Relaxed structures: I41/a BaWO4(001) on Ia-3 Mg3P2(100)

5 cells of BaWO4(001) on 1 of Mg3P2(100), with [2-10] along [001]; the film is strained by −4.6% and −4.6% in the plane and +4.6% along its normal. The learned potential PET-MAD placed the film on the substrate, for up to three pairs of terminations. DFT then relaxed up to 6 Å on each side of the interface, with the rest of the substrate held and the rest of the film rigid, and the same atoms of each slab alone.

The interface (30 Ba, 96 Mg, 120 O, 64 P and 30 W atoms), relaxed in r2SCAN+rVV10:
340
Lattice="11.9685 0 0 0 11.9685 0 0 0 60.48" pbc="T T F"
Mg 1.485 1.611 7.343
Mg 4.47 10.342 7.339
P 2.983 11.966 8.217
P 0.35 3.331 8.358
P 5.632 8.647 8.369
P 8.976 5.99 8.725
Mg 10.392 4.217 9.612
Mg 7.565 7.767 9.608
Mg 4.261 1.356 9.969
Mg 1.698 4.597 9.957
Mg 4.291 7.371 9.963
Mg 1.712 10.609 9.969
Mg 0.852 1.823 10.403
Mg 7.656 4.766 10.43
Mg 10.297 7.209 10.432
Mg 5.124 10.152 10.411
P 5.912 0.278 11.409
P 2.979 2.977 11.395
P 9.076 2.985 11.414
P 0.076 5.738 11.439
P 5.911 6.229 11.444
P 3 8.988 11.394
P 8.88 8.987 11.415
P 0.073 11.697 11.411
Mg 10.562 1.402 12.682
Mg 4.61 4.517 12.688
Mg 1.372 7.45 12.69
Mg 7.386 10.569 12.68
Mg 7.442 1.782 12.882
Mg 10.511 10.192 12.884
Mg 4.261 1.326 13.03
Mg 10.22 4.593 12.959
Mg 7.734 7.379 12.96
Mg 1.722 10.645 13.03
Mg 1.426 4.266 13.113
Mg 4.558 7.702 13.113
P 8.976 0 14.131
P 2.992 5.984 14.131
P 5.702 2.992 14.414
P 11.686 2.992 14.414
P 0.283 8.976 14.414
P 6.267 8.976 14.414
P 2.992 0 14.697
P 8.976 5.984 14.697
Mg 1.438 1.75 15.775
Mg 7.422 4.234 15.775
Mg 10.531 7.735 15.775
Mg 4.546 10.218 15.775
Mg 10.218 1.361 15.852
Mg 4.234 4.624 15.852
Mg 1.75 7.345 15.852
Mg 7.735 10.608 15.852
Mg 4.624 1.438 16.164
Mg 10.608 4.546 16.164
Mg 7.345 7.422 16.164
Mg 1.361 10.531 16.164
P 0 0.283 17.406
P 2.992 2.992 17.406
P 8.976 2.992 17.406
P 5.984 5.702 17.406
P 0 6.267 17.406
P 2.992 8.976 17.406
P 8.976 8.976 17.406
P 5.984 11.686 17.406
Mg 7.345 1.438 18.648
Mg 1.361 4.546 18.648
Mg 4.624 7.422 18.648
Mg 10.608 10.531 18.648
Mg 1.75 1.361 18.961
Mg 10.531 1.75 19.038
Mg 4.546 4.234 19.038
Mg 7.735 4.624 18.961
Mg 10.218 7.345 18.96
Mg 1.438 7.735 19.038
Mg 7.422 10.218 19.038
Mg 4.234 10.608 18.96
P 8.976 0 20.116
P 2.992 5.984 20.116
P 0.283 2.992 20.398
P 6.267 2.992 20.398
P 5.702 8.976 20.398
P 11.686 8.976 20.398
P 2.992 0 20.681
P 8.976 5.984 20.681
Mg 7.735 1.361 21.836
Mg 4.546 1.75 21.759
Mg 10.531 4.234 21.759
Mg 1.75 4.624 21.836
Mg 4.234 7.345 21.836
Mg 7.422 7.735 21.759
Mg 1.438 10.218 21.759
Mg 10.218 10.608 21.836
Mg 1.361 1.438 22.149
Mg 7.345 4.546 22.149
Mg 10.608 7.422 22.149
Mg 4.624 10.531 22.149
P 5.984 0.283 23.39
P 2.992 2.992 23.39
P 8.976 2.992 23.39
P 0 5.702 23.39
P 5.984 6.267 23.39
P 2.992 8.976 23.39
P 8.976 8.976 23.39
P 0 11.686 23.39
Mg 10.608 1.438 24.632
Mg 4.624 4.546 24.632
Mg 1.361 7.422 24.632
Mg 7.345 10.531 24.632
Mg 4.234 1.361 24.945
Mg 10.218 4.624 24.945
Mg 7.735 7.345 24.945
Mg 1.75 10.608 24.945
Mg 7.422 1.75 25.022
Mg 1.438 4.234 25.022
Mg 4.546 7.735 25.022
Mg 10.531 10.218 25.022
P 8.976 0 26.1
P 2.992 5.984 26.1
P 5.702 2.992 26.383
P 11.686 2.992 26.383
P 0.283 8.976 26.383
P 6.267 8.976 26.383
P 2.992 0 26.665
P 8.976 5.984 26.665
Mg 7.406 4.265 27.688
Mg 10.546 7.704 27.689
Mg 10.252 1.323 27.773
Mg 7.699 10.646 27.773
Mg 1.461 1.764 27.924
Mg 4.208 4.584 27.854
Mg 1.775 7.384 27.855
Mg 4.523 10.204 27.925
Mg 10.637 4.552 28.081
Mg 7.314 7.416 28.08
Mg 4.604 1.42 28.16
Mg 1.381 10.548 28.161
P 11.903 0.25 29.411
P 9.008 3.062 29.362
P 6.012 5.738 29.382
P 11.939 6.23 29.383
P 8.941 8.906 29.362
P 6.049 11.721 29.411
P 3.08 2.983 29.453
P 2.905 8.985 29.453
Mg 1.689 4.759 30.413
Mg 4.294 7.208 30.414
Mg 7.258 1.614 30.563
Mg 10.692 10.356 30.557
Mg 10.37 1.543 30.776
Mg 7.659 4.593 30.828
Mg 10.295 7.38 30.829
Mg 7.58 10.426 30.777
Mg 4.517 4.149 31.253
Mg 1.469 7.822 31.257
P 2.991 5.982 32.147
P 8.976 0 32.155
P 6.53 3.299 32.529
P 11.426 8.685 32.519
Mg 7.125 1.178 33.508
Mg 10.862 10.815 33.497
O 5.431 1.006 34.637
O 3.505 3.349 34.618
O 10.313 5.536 34.623
O 7.701 6.479 34.577
O 5.552 8.416 34.619
O 2.489 8.604 34.598
O 0.59 10.962 34.628
O 0.406 3.53 34.657
O 8.328 1.297 35.092
O 9.666 10.719 35.088
Ba 3.026 5.99 35.293
Ba 7.928 3.984 35.516
Ba 10.068 8.033 35.52
W 4.496 2.276 35.572
W 6.558 7.348 35.601
W 1.539 9.702 35.562
W 11.434 4.645 35.652
Ba 0.843 1.291 35.825
Ba 5.245 10.676 35.833
W 9.008 0.027 36.146
O 0.568 5.78 36.492
O 5.507 6.188 36.472
O 2.738 10.589 36.541
O 3.321 1.401 36.587
O 5.577 3.237 36.599
O 7.624 8.339 36.641
O 0.467 8.759 36.615
O 10.336 3.723 36.72
O 10.366 0.729 37.033
O 7.672 11.291 37.065
O 3.042 7.525 37.946
O 5.403 0.382 38.015
O 7.83 2.056 37.993
O 0.707 2.756 37.976
O 3.013 4.459 37.958
O 7.843 5.171 37.958
O 10.164 6.831 37.96
O 5.341 9.237 37.993
O 10.187 9.938 37.984
O 0.65 11.6 38.019
Ba 5.427 4.777 38.919
Ba 0.627 7.19 38.917
W 6.633 1.204 39.003
W 1.864 3.616 39.016
W 9.011 5.987 39.018
W 4.187 8.357 39.017
W 11.39 10.77 39.003
Ba 3.029 11.966 39.016
Ba 10.229 2.413 39.059
Ba 7.795 9.556 39.053
O 7.424 0.013 40.05
O 2.637 2.406 40.05
O 9.818 4.8 40.05
O 5.03 7.194 40.05
O 0.243 9.587 40.05
O 5.806 2.378 40.054
O 1.018 4.772 40.054
O 8.199 7.165 40.054
O 3.412 9.559 40.054
O 10.593 11.953 40.054
O 1.435 0.013 41.237
O 8.616 2.407 41.237
O 11.786 2.382 41.242
O 3.829 4.801 41.237
O 6.998 4.776 41.242
O 2.211 7.169 41.242
O 11.01 7.194 41.237
O 6.223 9.588 41.237
O 9.392 9.563 41.242
O 4.604 11.957 41.242
Ba 9.006 0.001 42.289
W 0.627 1.196 42.285
Ba 4.218 2.395 42.289
W 7.808 3.59 42.285
Ba 11.399 4.789 42.289
W 3.02 5.984 42.285
Ba 6.612 7.182 42.289
W 10.201 8.377 42.285
Ba 1.825 9.576 42.289
W 5.414 10.771 42.285
O 11.415 0.389 43.336
O 1.81 2.004 43.332
O 6.627 2.783 43.336
O 8.991 4.398 43.332
O 1.84 5.176 43.336
O 4.204 6.792 43.332
O 9.021 7.57 43.336
O 11.385 9.185 43.332
O 4.233 9.964 43.336
O 6.597 11.579 43.332
O 4.205 0.811 44.527
O 9.021 1.586 44.526
O 11.386 3.205 44.527
O 4.234 3.979 44.526
O 6.598 5.598 44.527
O 11.415 6.373 44.526
O 1.811 7.992 44.527
O 6.628 8.767 44.526
O 8.992 10.386 44.527
O 1.84 11.161 44.526
W 3.023 0 45.574
Ba 6.614 1.195 45.574
W 10.205 2.394 45.574
Ba 1.826 3.588 45.574
W 5.417 4.787 45.574
Ba 9.007 5.982 45.574
W 0.63 7.181 45.574
Ba 4.22 8.376 45.574
W 7.811 9.575 45.574
Ba 11.401 10.77 45.574
O 2.215 1.181 46.624
O 11.015 1.209 46.619
O 6.227 3.603 46.619
O 9.396 3.575 46.624
O 1.44 5.997 46.619
O 4.609 5.969 46.624
O 8.621 8.391 46.619
O 11.79 8.362 46.624
O 3.833 10.784 46.619
O 7.003 10.756 46.624
O 5.026 1.21 47.806
O 8.195 1.185 47.811
O 0.238 3.604 47.806
O 3.408 3.579 47.811
O 7.42 5.998 47.806
O 10.589 5.972 47.811
O 2.632 8.391 47.806
O 5.801 8.366 47.811
O 1.014 10.76 47.811
O 9.813 10.785 47.806
W 9.007 0.001 48.853
Ba 0.632 1.198 48.853
W 4.22 2.395 48.853
Ba 7.813 3.592 48.853
W 11.401 4.789 48.853
Ba 3.026 5.985 48.853
W 6.614 7.183 48.853
Ba 10.207 8.379 48.853
W 1.826 9.576 48.853
Ba 5.419 10.773 48.853
O 10.19 0.845 49.876
O 3.041 1.555 49.883
O 5.403 3.238 49.876
O 10.222 3.949 49.883
O 0.616 5.632 49.876
O 5.434 6.342 49.883
O 7.797 8.026 49.876
O 0.647 8.736 49.883
O 3.009 10.42 49.876
O 7.828 11.13 49.883
O 5.393 0.33 51.095
O 7.84 2.08 51.112
O 0.605 2.724 51.095
O 3.053 4.473 51.112
O 7.787 5.117 51.095
O 10.234 6.867 51.112
O 2.999 7.511 51.095
O 5.447 9.261 51.112
O 10.18 9.905 51.095
O 0.659 11.655 51.112
W 6.615 1.197 52.072
W 1.827 3.591 52.072
W 9.008 5.985 52.072
W 4.221 8.378 52.072
W 11.402 10.772 52.072
Ba 10.212 2.388 52.166
Ba 5.425 4.782 52.166
Ba 0.637 7.176 52.166
Ba 7.819 9.569 52.166
Ba 3.031 11.963 52.166
O 7.438 0.026 53.1
O 2.651 2.419 53.1
O 5.778 2.356 53.105
O 0.99 4.749 53.105
O 9.832 4.813 53.1
O 8.171 7.143 53.105
O 5.044 7.207 53.1
O 3.384 9.537 53.105
O 0.257 9.6 53.1
O 10.565 11.93 53.105

The strained slab of I41/a BaWO4(001) alone (30 Ba, 120 O and 30 W atoms), relaxed in r2SCAN+rVV10:
180
Lattice="11.9685 0 0 0 11.9685 0 0 0 32" pbc="T T F"
O 4.607 1.246 6.9
O 7.802 1.2 6.945
O 3.018 3.598 6.948
O 11.793 3.641 6.897
O 7.003 6.032 6.899
O 10.197 5.988 6.945
O 2.218 8.43 6.897
O 5.411 8.383 6.947
O 0.622 10.778 6.946
O 9.397 10.82 6.898
Ba 0.727 1.36 7.774
Ba 7.908 3.752 7.774
Ba 3.12 6.149 7.774
Ba 10.302 8.54 7.774
Ba 5.513 10.934 7.774
W 8.852 0.173 7.929
W 4.065 2.568 7.931
W 11.246 4.961 7.928
W 6.459 7.354 7.93
W 1.671 9.75 7.929
O 10.203 1.179 8.551
O 5.418 3.571 8.554
O 0.628 5.969 8.551
O 7.811 8.358 8.553
O 3.022 10.756 8.552
O 2.981 1.904 9.192
O 10.163 4.295 9.188
O 5.375 6.689 9.19
O 0.588 9.083 9.189
O 7.769 11.476 9.189
O 5.389 0.57 9.949
O 0.601 2.965 9.949
O 7.783 5.357 9.949
O 2.995 7.752 9.949
O 10.177 10.145 9.949
O 7.779 2.246 10.078
O 2.991 4.642 10.078
O 10.173 7.034 10.078
O 5.385 9.428 10.078
O 0.598 11.822 10.078
W 6.644 1.238 11.024
W 1.857 3.632 11.024
W 9.038 6.026 11.024
W 4.251 8.42 11.024
W 11.432 10.813 11.024
Ba 3.063 0.003 11.062
Ba 10.244 2.397 11.061
Ba 5.457 4.79 11.062
Ba 0.669 7.184 11.062
Ba 7.85 9.578 11.062
O 7.413 0.014 12.075
O 2.626 2.408 12.075
O 5.795 2.38 12.08
O 1.008 4.773 12.08
O 9.807 4.801 12.075
O 5.02 7.195 12.075
O 8.189 7.167 12.08
O 0.232 9.589 12.075
O 3.401 9.561 12.08
O 10.582 11.954 12.08
O 1.424 0.015 13.262
O 8.606 2.409 13.262
O 11.775 2.383 13.267
O 3.818 4.802 13.262
O 6.987 4.777 13.267
O 2.2 7.171 13.267
O 10.999 7.196 13.262
O 6.212 9.59 13.262
O 9.381 9.564 13.267
O 4.594 11.958 13.267
Ba 8.995 0.003 14.315
W 0.616 1.198 14.311
Ba 4.207 2.396 14.315
W 7.797 3.591 14.311
Ba 11.389 4.79 14.315
W 3.01 5.985 14.311
Ba 6.601 7.184 14.315
W 10.191 8.379 14.311
Ba 1.814 9.578 14.315
W 5.403 10.773 14.311
O 11.404 0.39 15.362
O 1.799 2.006 15.358
O 6.617 2.784 15.362
O 8.98 4.399 15.358
O 1.829 5.178 15.362
O 4.193 6.793 15.358
O 9.01 7.572 15.362
O 11.374 9.187 15.358
O 4.223 9.965 15.362
O 6.587 11.581 15.358
O 4.194 0.813 16.552
O 9.011 1.587 16.552
O 11.375 3.206 16.552
O 4.223 3.981 16.552
O 6.588 5.6 16.552
O 11.404 6.375 16.552
O 1.8 7.994 16.552
O 6.617 8.768 16.552
O 8.981 10.387 16.552
O 1.83 11.162 16.552
W 3.013 0.001 17.599
Ba 6.603 1.196 17.599
W 10.194 2.395 17.599
Ba 1.816 3.59 17.599
W 5.406 4.789 17.599
Ba 8.997 5.984 17.599
W 0.619 7.183 17.599
Ba 4.209 8.377 17.599
W 7.8 9.576 17.599
Ba 11.39 10.771 17.599
O 2.204 1.183 18.649
O 11.004 1.211 18.644
O 6.216 3.605 18.644
O 9.385 3.576 18.649
O 1.429 5.998 18.644
O 4.598 5.97 18.649
O 8.61 8.392 18.644
O 11.779 8.364 18.649
O 3.823 10.786 18.644
O 6.992 10.757 18.649
O 5.015 1.212 19.832
O 8.184 1.187 19.837
O 0.228 3.605 19.832
O 3.397 3.58 19.837
O 7.409 5.999 19.832
O 10.578 5.974 19.837
O 2.621 8.393 19.832
O 5.791 8.368 19.837
O 1.003 10.761 19.837
O 9.802 10.787 19.832
W 8.996 0.003 20.878
Ba 0.621 1.199 20.878
W 4.209 2.397 20.878
Ba 7.802 3.593 20.878
W 11.39 4.79 20.878
Ba 3.015 5.987 20.878
W 6.603 7.184 20.878
Ba 10.196 8.38 20.878
W 1.815 9.578 20.878
Ba 5.409 10.774 20.878
O 10.18 0.846 21.902
O 3.03 1.557 21.908
O 5.392 3.24 21.902
O 10.211 3.95 21.908
O 0.605 5.634 21.902
O 5.424 6.344 21.908
O 7.786 8.027 21.902
O 0.636 8.738 21.908
O 2.998 10.421 21.902
O 7.817 11.131 21.908
O 5.382 0.331 23.121
O 7.83 2.081 23.137
O 0.595 2.725 23.121
O 3.042 4.475 23.137
O 7.776 5.119 23.121
O 10.223 6.869 23.137
O 2.988 7.513 23.121
O 5.436 9.262 23.137
O 10.169 9.906 23.121
O 0.649 11.656 23.137
W 6.604 1.199 24.097
W 1.817 3.592 24.097
W 8.998 5.986 24.097
W 4.21 8.38 24.097
W 11.391 10.773 24.097
Ba 10.202 2.39 24.191
Ba 5.414 4.784 24.191
Ba 0.627 7.177 24.191
Ba 7.808 9.571 24.191
Ba 3.021 11.965 24.191
O 7.427 0.027 25.126
O 2.64 2.421 25.126
O 5.767 2.357 25.13
O 0.98 4.751 25.13
O 9.821 4.815 25.126
O 8.161 7.144 25.13
O 5.034 7.208 25.126
O 3.373 9.538 25.13
O 0.246 9.602 25.126
O 10.555 11.932 25.13
